Relaxed structures from a DFT study of atomic O adsorbed on fluorinated wurtzite ZnO(0001), with 5.6 bridging F per nm²

They can include metastable forms and reference structures, such as a clean host or a free molecule. Learned potentials proposed many of the starting structures, and made any amorphous part.

A slab (F6H6O49Zn48), relaxed in r2SCAN+rVV10 with the first 54 atoms held:
109
Lattice="11.174 0 0 -5.587 9.677 0 0 0 28" pbc="T T F"
H 0.863 1.576 5
H 6.45 1.576 5
H 0.863 4.802 5
H 6.45 4.801 5
H 0.863 8.027 5
H 6.45 8.027 5
O 0.86 1.577 5.964
O 6.447 1.577 5.964
O 3.672 3.197 5.997
O 9.259 3.197 5.997
O 0.86 4.803 5.964
O 6.447 4.803 5.964
O -1.915 6.423 5.997
O 3.672 6.423 5.997
O 0.86 8.028 5.964
O 6.447 8.029 5.964
O -1.915 9.648 5.997
O 3.672 9.649 5.997
Zn 4.475 1.585 6.592
Zn 10.062 1.585 6.592
Zn 1.898 3.19 6.626
Zn 7.486 3.19 6.626
Zn -1.112 4.81 6.592
Zn 4.475 4.81 6.592
Zn -3.688 6.416 6.626
Zn 1.899 6.416 6.626
Zn -1.112 8.036 6.592
Zn 4.475 8.036 6.592
Zn -3.688 9.642 6.626
Zn 1.898 9.642 6.626
O 4.606 1.587 8.586
O 10.193 1.587 8.586
O 1.752 3.179 8.559
O 7.339 3.179 8.559
O -0.981 4.812 8.586
O 4.606 4.812 8.586
O 1.752 6.405 8.559
O 7.339 6.405 8.559
O -0.981 8.038 8.586
O 4.606 8.038 8.586
O -3.836 9.63 8.559
O 1.752 9.63 8.559
Zn 3.638 3.2 9.166
Zn 9.225 3.2 9.166
Zn -1.949 6.425 9.166
Zn 3.638 6.425 9.166
Zn -1.949 9.651 9.166
Zn 3.638 9.651 9.166
Zn 0.864 1.565 9.272
Zn 6.451 1.565 9.272
Zn 0.864 4.791 9.272
Zn 6.451 4.79 9.272
Zn 0.864 8.016 9.272
Zn 6.451 8.016 9.272
O 3.576 3.17 11.145
O 9.162 3.21 11.118
O -2.005 6.432 11.13
O 3.606 6.43 11.138
O -1.988 9.639 11.124
O 3.616 9.634 11.132
O 0.878 1.605 11.221
O 6.452 1.564 11.232
O 0.889 4.803 11.228
O 6.458 4.792 11.225
O 0.892 8.028 11.22
O 6.481 8.005 11.233
Zn 4.544 1.565 11.743
Zn 10.139 1.597 11.681
Zn -1.029 4.816 11.671
Zn 4.545 4.791 11.682
Zn -1.019 8.034 11.695
Zn 4.579 8.033 11.741
Zn -3.809 9.643 11.841
Zn 7.359 3.177 11.928
Zn 1.79 6.417 11.929
Zn 1.802 9.639 11.927
Zn 1.773 3.198 11.996
Zn 7.368 6.386 11.964
O 10.028 1.669 13.589
O 4.506 4.777 13.614
O -1.06 4.852 13.597
O -0.983 8.034 13.621
O 4.524 1.536 13.685
O 4.597 8.03 13.687
O 1.616 0.38 13.769
O 7.35 3.166 13.931
O 1.829 6.44 13.931
O 1.846 9.638 13.912
O 1.77 3.286 14.006
O 7.383 6.302 13.962
Zn 9.336 0.003 14.306
Zn 3.684 3.164 14.328
Zn 9.241 3.28 14.278
Zn 3.72 6.402 14.28
Zn -1.879 6.462 14.29
Zn 6.327 1.559 14.527
Zn 6.246 4.73 14.537
Zn 0.672 4.882 14.544
Zn 0.778 8.03 14.518
Zn -1.671 9.599 14.522
Zn 0.515 1.775 14.656
Zn 6.246 7.829 14.72
O -3.502 9.145 14.867
F 5.283 3.197 15.647
F -0.26 6.429 15.632
F 10.744 0.191 15.692
F -0.397 3.293 15.681
F 5.263 6.35 15.703
F -0.058 9.639 15.726
